Relaxed structures from a DFT study of ZrCp(NMe2)3 adsorbed on Ru(0001), with a quarter layer of O in hcp hollows (2×2)

They can include metastable forms and reference structures, such as a clean host or a free molecule. Learned potentials proposed many of the starting structures, and made any amorphous part.

A slab (C11H23N3O4Ru64Zr), relaxed in r2SCAN+rVV10 with the first 32 atoms held:
106
Lattice="10.788 0 0 -5.394 9.3427 0 0 0 31" pbc="T T F"
Ru 0 1.557 5
Ru 2.697 1.557 5
Ru 5.394 1.557 5
Ru 8.091 1.557 5
Ru -1.349 3.893 5
Ru 1.349 3.893 5
Ru 4.045 3.893 5
Ru 6.743 3.893 5
Ru -2.697 6.229 5
Ru 0 6.229 5
Ru 2.697 6.229 5
Ru 5.394 6.229 5
Ru -4.045 8.564 5
Ru -1.349 8.564 5
Ru 1.349 8.564 5
Ru 4.045 8.564 5
Ru 1.349 0.779 7.126
Ru 4.045 0.779 7.126
Ru 6.743 0.779 7.126
Ru 9.44 0.779 7.126
Ru 0 3.114 7.126
Ru 2.697 3.114 7.126
Ru 5.394 3.114 7.126
Ru 8.091 3.114 7.126
Ru -1.349 5.45 7.126
Ru 1.349 5.45 7.126
Ru 4.045 5.45 7.126
Ru 6.743 5.45 7.126
Ru -2.697 7.786 7.126
Ru 0 7.786 7.126
Ru 2.697 7.786 7.126
Ru 5.394 7.786 7.126
Ru 5.396 1.546 9.219
Ru 0.016 1.553 9.232
Ru -1.321 3.907 9.249
Ru -2.688 6.231 9.218
Ru 2.705 6.224 9.211
Ru 2.684 1.532 9.28
Ru 8.083 1.525 9.252
Ru 1.328 3.9 9.269
Ru 4.068 3.901 9.281
Ru 6.714 3.909 9.261
Ru 0.006 6.196 9.259
Ru 5.394 6.2 9.275
Ru -4.018 8.596 9.264
Ru -1.374 8.589 9.251
Ru 1.383 8.579 9.266
Ru 4.028 8.576 9.259
Ru 0.011 7.783 11.248
Ru 3.99 0.726 11.341
Ru 9.356 0.742 11.319
Ru 2.679 3.099 11.307
Ru 8.096 3.116 11.263
Ru -1.249 5.403 11.344
Ru 1.276 5.417 11.347
Ru 6.656 5.392 11.342
Ru -2.663 7.842 11.307
Ru 5.407 7.79 11.286
Ru 6.824 0.722 11.363
Ru -0.006 3.218 11.352
Ru 5.395 3.193 11.351
Ru 4.13 5.399 11.356
Ru 2.699 7.878 11.353
Ru 1.454 0.692 11.624
O 5.404 1.558 12.51
O -2.699 6.191 12.474
O 2.71 6.237 12.491
O -0.147 1.633 12.622
H 8.128 3.397 13.184
H 5.998 7.545 13.201
H 3.465 3.541 13.439
N 1.514 0.093 13.761
H -2.426 7.872 13.844
H 4.866 8.834 13.826
H 3.62 0.171 13.924
C 5.868 8.42 13.917
H 8.566 1.806 13.958
C 8.515 2.878 14.144
C -2.606 8.88 14.232
H 1.563 5.221 14.303
C 2.88 3.44 14.356
H -1.992 5.333 14.427
Zr 0.654 2.168 14.598
N -1.048 3.454 14.573
H 7.672 3.079 14.822
C 1.928 4.362 14.844
H 5.934 7.909 14.885
C -1.299 4.794 15.082
H -0.387 5.382 15.146
H 3.81 1.659 15.31
H -2.589 8.8 15.327
C 3.102 2.467 15.365
H -1.755 4.754 16.084
N -0.23 1.123 16.184
C 1.567 3.961 16.152
H 8.838 2.308 16.489
C 2.306 2.804 16.477
H -3.955 9.201 16.48
H 0.845 4.444 16.792
C 0.498 0.133 16.953
C 9.429 1.549 16.99
H 5.302 8.556 17.085
H 8.773 0.696 17.221
H 2.25 2.258 17.407
H 0.735 0.504 17.963
H -1.026 1.961 17.958

A slab (C11H23N3O4Ru64Zr), relaxed in r2SCAN+rVV10 with the first 32 atoms held:
106
Lattice="10.788 0 0 -5.394 9.3427 0 0 0 31" pbc="T T F"
Ru 0 1.557 5
Ru 2.697 1.557 5
Ru 5.394 1.557 5
Ru 8.091 1.557 5
Ru -1.349 3.893 5
Ru 1.349 3.893 5
Ru 4.045 3.893 5
Ru 6.743 3.893 5
Ru -2.697 6.229 5
Ru 0 6.229 5
Ru 2.697 6.229 5
Ru 5.394 6.229 5
Ru -4.045 8.564 5
Ru -1.349 8.564 5
Ru 1.349 8.564 5
Ru 4.045 8.564 5
Ru 1.349 0.779 7.126
Ru 4.045 0.779 7.126
Ru 6.743 0.779 7.126
Ru 9.44 0.779 7.126
Ru 0 3.114 7.126
Ru 2.697 3.114 7.126
Ru 5.394 3.114 7.126
Ru 8.091 3.114 7.126
Ru -1.349 5.45 7.126
Ru 1.349 5.45 7.126
Ru 4.045 5.45 7.126
Ru 6.743 5.45 7.126
Ru -2.697 7.786 7.126
Ru 0 7.786 7.126
Ru 2.697 7.786 7.126
Ru 5.394 7.786 7.126
Ru 0.006 1.555 9.213
Ru 5.401 1.552 9.213
Ru -2.689 6.225 9.227
Ru 2.705 6.226 9.213
Ru 2.701 1.528 9.27
Ru 8.097 1.527 9.274
Ru -1.317 3.913 9.272
Ru 1.324 3.907 9.267
Ru 4.074 3.903 9.27
Ru 6.72 3.909 9.264
Ru 0.002 6.199 9.268
Ru 5.403 6.191 9.267
Ru -4.016 8.574 9.265
Ru -1.38 8.578 9.265
Ru 1.378 8.576 9.274
Ru 4.02 8.579 9.27
Ru 2.696 3.115 11.263
Ru 8.087 3.116 11.282
Ru 1.285 5.398 11.35
Ru 0.002 7.783 11.283
Ru 5.398 7.789 11.278
Ru 1.434 0.744 11.356
Ru 3.965 0.739 11.354
Ru 6.825 0.726 11.355
Ru 9.364 0.737 11.353
Ru 0.008 3.206 11.355
Ru 5.381 3.195 11.352
Ru -1.257 5.406 11.383
Ru 4.129 5.395 11.354
Ru 6.665 5.401 11.369
Ru -2.702 7.875 11.363
Ru 2.704 7.874 11.353
O 5.394 1.536 12.501
O -0.006 1.569 12.501
O 2.722 6.228 12.501
O -2.7 6.232 12.591
H 7.612 2.853 13.129
H 5.467 8.26 13.139
H 0.437 7.547 13.159
H -1.041 8.25 13.949
H 1.8 0.635 14.033
H 5.197 3.622 14.032
H -1.79 3.673 13.979
H 5.421 6.682 14.039
C 7.962 3.347 14.118
C -0.209 7.559 14.119
H 1.265 5.395 14.185
C 5.676 7.739 14.158
N 7.1 4.39 14.516
N -0.629 6.259 14.485
N -3.787 7.952 14.582
H 7.949 2.469 14.784
H 0.5 8.025 14.825
H 4.912 8.228 14.785
C 5.786 3.947 14.905
C 0.463 5.425 14.933
C -3.508 9.326 14.918
Zr -2.687 6.188 14.96
H 0.129 4.398 15.092
H 2.903 0.094 15.3
H 5.231 4.757 15.386
H 5.827 3.095 15.601
H 1.186 0.372 15.675
H 0.906 5.795 15.874
H -0.989 4.538 17.182
C -1.766 5.286 17.212
H -0.621 7.201 17.237
H 7.17 4.066 17.251
C 7.636 5.038 17.26
C 6.966 6.277 17.286
H 5.897 6.428 17.315
C -1.573 6.691 17.252
C -2.837 7.3 17.3
H -3.028 8.36 17.34

A slab (C11H23N3O4Ru64Zr), relaxed in rev-vdW-DF2 with the first 32 atoms held:
106
Lattice="10.8452 0 0 -5.4226 9.3922 0 0 0 31.1643" pbc="T T F"
Ru 0 1.565 5.027
Ru 2.711 1.565 5.027
Ru 5.423 1.565 5.027
Ru 8.134 1.565 5.027
Ru -1.356 3.914 5.027
Ru 1.356 3.914 5.027
Ru 4.066 3.914 5.027
Ru 6.779 3.914 5.027
Ru -2.711 6.262 5.027
Ru 0 6.262 5.027
Ru 2.711 6.262 5.027
Ru 5.423 6.262 5.027
Ru -4.066 8.609 5.027
Ru -1.356 8.609 5.027
Ru 1.356 8.609 5.027
Ru 4.066 8.609 5.027
Ru 1.356 0.783 7.164
Ru 4.066 0.783 7.164
Ru 6.779 0.783 7.164
Ru 9.49 0.783 7.164
Ru 0 3.131 7.164
Ru 2.711 3.131 7.164
Ru 5.423 3.131 7.164
Ru 8.134 3.131 7.164
Ru -1.356 5.479 7.164
Ru 1.356 5.479 7.164
Ru 4.066 5.479 7.164
Ru 6.779 5.479 7.164
Ru -2.711 7.827 7.164
Ru 0 7.827 7.164
Ru 2.711 7.827 7.164
Ru 5.423 7.827 7.164
Ru 2.696 1.542 9.331
Ru 8.126 1.535 9.3
Ru 0.016 1.561 9.281
Ru 5.424 1.555 9.268
Ru -1.329 3.926 9.297
Ru 1.336 3.919 9.316
Ru 4.087 3.92 9.329
Ru 6.749 3.929 9.309
Ru 0.006 6.231 9.305
Ru 5.422 6.234 9.323
Ru -2.703 6.263 9.266
Ru 2.718 6.258 9.261
Ru -4.042 8.641 9.314
Ru -1.38 8.633 9.299
Ru 1.388 8.624 9.313
Ru 4.05 8.622 9.306
Ru 8.138 3.134 11.323
Ru 0.01 7.824 11.31
Ru 5.433 7.829 11.346
Ru 4.012 0.73 11.403
Ru 6.858 0.728 11.422
Ru 9.411 0.75 11.38
Ru 2.69 3.115 11.372
Ru -0.006 3.23 11.412
Ru 5.423 3.206 11.412
Ru -1.259 5.433 11.402
Ru 4.15 5.431 11.414
Ru 6.694 5.424 11.404
Ru 1.285 5.45 11.405
Ru -2.678 7.879 11.366
Ru 2.712 7.916 11.414
Ru 1.46 0.694 11.688
O -2.71 6.224 12.544
O 5.432 1.565 12.578
O 2.722 6.269 12.56
O -0.146 1.645 12.695
H 8.213 3.372 13.266
H 5.99 7.596 13.27
H 3.431 3.663 13.451
N 1.507 0.086 13.845
H 4.868 8.905 13.912
H 3.629 0.111 13.973
H -2.498 7.871 13.964
C 5.873 8.476 13.999
H 8.634 1.786 14.071
C 8.577 2.867 14.252
C -2.644 8.904 14.32
C 2.869 3.497 14.383
H 1.513 5.26 14.457
H -1.899 5.378 14.486
Zr 0.673 2.173 14.682
N -1.047 3.449 14.698
H 7.715 3.076 14.917
C 1.918 4.381 14.951
H 5.935 7.951 14.97
H 3.886 1.694 15.213
C -1.31 4.79 15.21
C 3.157 2.486 15.34
H -0.387 5.34 15.416
H -2.612 8.867 15.426
H -1.899 4.741 16.15
N -0.188 1.127 16.299
C 1.627 3.919 16.262
C 2.404 2.759 16.504
H 8.916 2.305 16.602
H -3.943 9.232 16.594
H 0.925 4.364 16.962
C 0.54 0.136 17.073
C 9.517 1.543 17.104
H 5.358 8.611 17.226
H 8.862 0.677 17.331
H 2.404 2.174 17.42
H 0.792 0.52 18.086
H -1.001 1.956 18.082

A slab (C11H23N3O4Ru64Zr), relaxed in vdW-DF2 with the first 32 atoms held:
106
Lattice="11.1785 0 0 -5.5893 9.6809 0 0 0 32.1222" pbc="T T F"
Ru 0 1.613 5.181
Ru 2.795 1.613 5.181
Ru 5.589 1.613 5.181
Ru 8.384 1.613 5.181
Ru -1.398 4.034 5.181
Ru 1.398 4.034 5.181
Ru 4.191 4.034 5.181
Ru 6.987 4.034 5.181
Ru -2.795 6.455 5.181
Ru 0 6.455 5.181
Ru 2.795 6.455 5.181
Ru 5.589 6.455 5.181
Ru -4.191 8.874 5.181
Ru -1.398 8.874 5.181
Ru 1.398 8.874 5.181
Ru 4.191 8.874 5.181
Ru 1.398 0.807 7.384
Ru 4.191 0.807 7.384
Ru 6.987 0.807 7.384
Ru 9.782 0.807 7.384
Ru 0 3.227 7.384
Ru 2.795 3.227 7.384
Ru 5.589 3.227 7.384
Ru 8.384 3.227 7.384
Ru -1.398 5.647 7.384
Ru 1.398 5.647 7.384
Ru 4.191 5.647 7.384
Ru 6.987 5.647 7.384
Ru -2.795 8.068 7.384
Ru 0 8.068 7.384
Ru 2.795 8.068 7.384
Ru 5.589 8.068 7.384
Ru 5.593 1.602 9.546
Ru -2.786 6.455 9.544
Ru 2.803 6.45 9.539
Ru 0.015 1.607 9.56
Ru 2.778 1.58 9.6
Ru 8.381 1.576 9.595
Ru 1.371 4.043 9.595
Ru 4.215 4.044 9.614
Ru -1.37 4.053 9.589
Ru 6.951 4.055 9.596
Ru 0.003 6.416 9.594
Ru 5.586 6.419 9.611
Ru -4.164 8.912 9.599
Ru -1.431 8.905 9.588
Ru 1.437 8.893 9.605
Ru 4.174 8.895 9.6
Ru 0.01 8.065 11.649
Ru 2.765 3.196 11.681
Ru 8.38 3.228 11.656
Ru -2.764 8.14 11.72
Ru 5.595 8.072 11.673
Ru 4.107 0.744 11.76
Ru 7.09 0.74 11.78
Ru 9.716 0.779 11.759
Ru -0.003 3.331 11.768
Ru 5.582 3.318 11.765
Ru -1.285 5.587 11.762
Ru 1.314 5.603 11.758
Ru 4.285 5.581 11.777
Ru 6.888 5.588 11.759
Ru 2.803 8.175 11.774
Ru 1.519 0.697 12.155
O 5.596 1.604 12.906
O -2.791 6.431 12.884
O 2.799 6.457 12.901
O -0.128 1.753 13.141
H 8.427 3.274 13.76
H 6.283 7.88 13.899
H 3.424 3.444 14.223
N 1.536 0.137 14.392
H -2.487 8.339 14.426
H 5.104 9.101 14.47
H 3.648 0.332 14.615
H 8.829 1.765 14.632
C 6.12 8.731 14.594
C 8.733 2.843 14.766
H -2.181 5.349 14.929
H 1.579 5.296 14.858
C -2.733 9.31 14.867
C 2.834 3.476 15.129
N -1.235 3.468 15.25
Zr 0.521 2.222 15.307
H 7.859 3.042 15.403
C 1.88 4.467 15.479
H 6.202 8.296 15.596
C -1.531 4.857 15.661
H -0.625 5.45 15.745
H -2.743 9.169 15.956
C 2.969 2.584 16.236
H 3.649 1.751 16.295
H -2.05 4.874 16.633
C 1.428 4.185 16.803
N -0.288 1.069 16.902
H 8.973 1.978 17.083
H 1.533 0.035 17.311
C 2.117 3.038 17.273
H 0.706 4.753 17.367
C 9.622 1.296 17.62
C 0.539 0.174 17.73
H 9.084 0.347 17.763
H 5.663 8.863 17.832
H 1.997 2.583 18.244
H 9.805 1.718 18.622
H 0.662 0.578 18.748
